Relaxed crystal structures

ScInSe3 (Cmc21), relaxed in rev-vdW-DF2:
{"group": "Cmc2_1", "cell": {"a": 3.902, "b": 19.135, "c": 6.858}, "sites": [["Sc", "4a", 0, 0.1667, 0], ["In", "4a", 0, 0.3621, 0.0134], ["Se", "4a", 0, 0.0815, 0.3105], ["Se", "4a", 0, 0.2458, 0.6586], ["Se", "4a", 0, 0.4145, 0.3652]]}

WBSe3 (P-3m1), relaxed in rev-vdW-DF2:
{"group": "P-3m1", "cell": {"a": 3.29, "c": 20.091}, "sites": [["B", "2c", 0, 0, 0.0418], ["Se", "2d", "1/3", "2/3", 0.088], ["Se", "2d", "2/3", "1/3", 0.2526], ["W", "2d", "1/3", "2/3", 0.3367], ["Se", "2d", "2/3", "1/3", 0.4208]]}

MoBSe3 (P-3m1), relaxed in rev-vdW-DF2:
{"group": "P-3m1", "cell": {"a": 3.29, "c": 20.017}, "sites": [["B", "2c", 0, 0, 0.0419], ["Se", "2d", "1/3", "2/3", 0.0884], ["Se", "2d", "2/3", "1/3", 0.253], ["Mo", "2d", "1/3", "2/3", 0.3369], ["Se", "2d", "2/3", "1/3", 0.4209]]}

IrSiSe3 (R-3), relaxed in rev-vdW-DF2:
{"group": "R-3", "cell": {"a": 6.294, "c": 18.661}, "sites": [["Ir", "6c", 0, 0, 0.3347], ["Si", "6c", 0, 0, 0.0604], ["Se", "18f", -0.0044, 0.3656, 0.0831]]}

WBSe3 (P-3m1), relaxed in rev-vdW-DF2:
{"group": "P-3m1", "cell": {"a": 3.292, "c": 20.406}, "sites": [["B", "2c", 0, 0, 0.0411], ["Se", "2d", "1/3", "2/3", 0.0867], ["Se", "2d", "2/3", "1/3", 0.2538], ["W", "2c", 0, 0, 0.3365], ["Se", "2d", "2/3", "1/3", 0.4192]]}

PtGaSe3 (P-3m1), relaxed in rev-vdW-DF2:
{"group": "P-3m1", "cell": {"a": 3.76, "c": 19.084}, "sites": [["Ga", "2c", 0, 0, 0.0642], ["Se", "2d", "1/3", "2/3", 0.1269], ["Se", "2c", 0, 0, 0.2841], ["Pt", "2d", "2/3", "1/3", 0.3524], ["Se", "2d", "1/3", "2/3", 0.421]]}

WBSe3 (P-3m1), relaxed in rev-vdW-DF2:
{"group": "P-3m1", "cell": {"a": 3.29, "c": 40.335}, "sites": [["Se", "2d", "2/3", "1/3", 0.044], ["B", "2c", 0, 0, 0.0671], ["B", "2c", 0, 0, 0.1087], ["Se", "2d", "1/3", "2/3", 0.1317], ["Se", "2d", "2/3", "1/3", 0.2139], ["W", "2d", "1/3", "2/3", 0.2558], ["Se", "2d", "2/3", "1/3", 0.2977], ["Se", "2d", "1/3", "2/3", 0.3767], ["W", "2d", "2/3", "1/3", 0.4186], ["Se", "2d", "1/3", "2/3", 0.4605]]}

WBSe3 (R3m), relaxed in rev-vdW-DF2:
{"group": "R3m", "cell": {"a": 3.282, "c": 60.548}, "sites": [["B", "3a", 0, 0, 0.0141], ["B", "3a", 0, 0, 0.9859], ["Se", "3a", 0, 0, 0.6964], ["Se", "3a", 0, 0, 0.637], ["Se", "3a", 0, 0, 0.4176], ["Se", "3a", 0, 0, 0.4736], ["W", "3a", 0, 0, 0.7789], ["Se", "3a", 0, 0, 0.8594], ["Se", "3a", 0, 0, 0.9153], ["W", "3a", 0, 0, 0.5541]]}
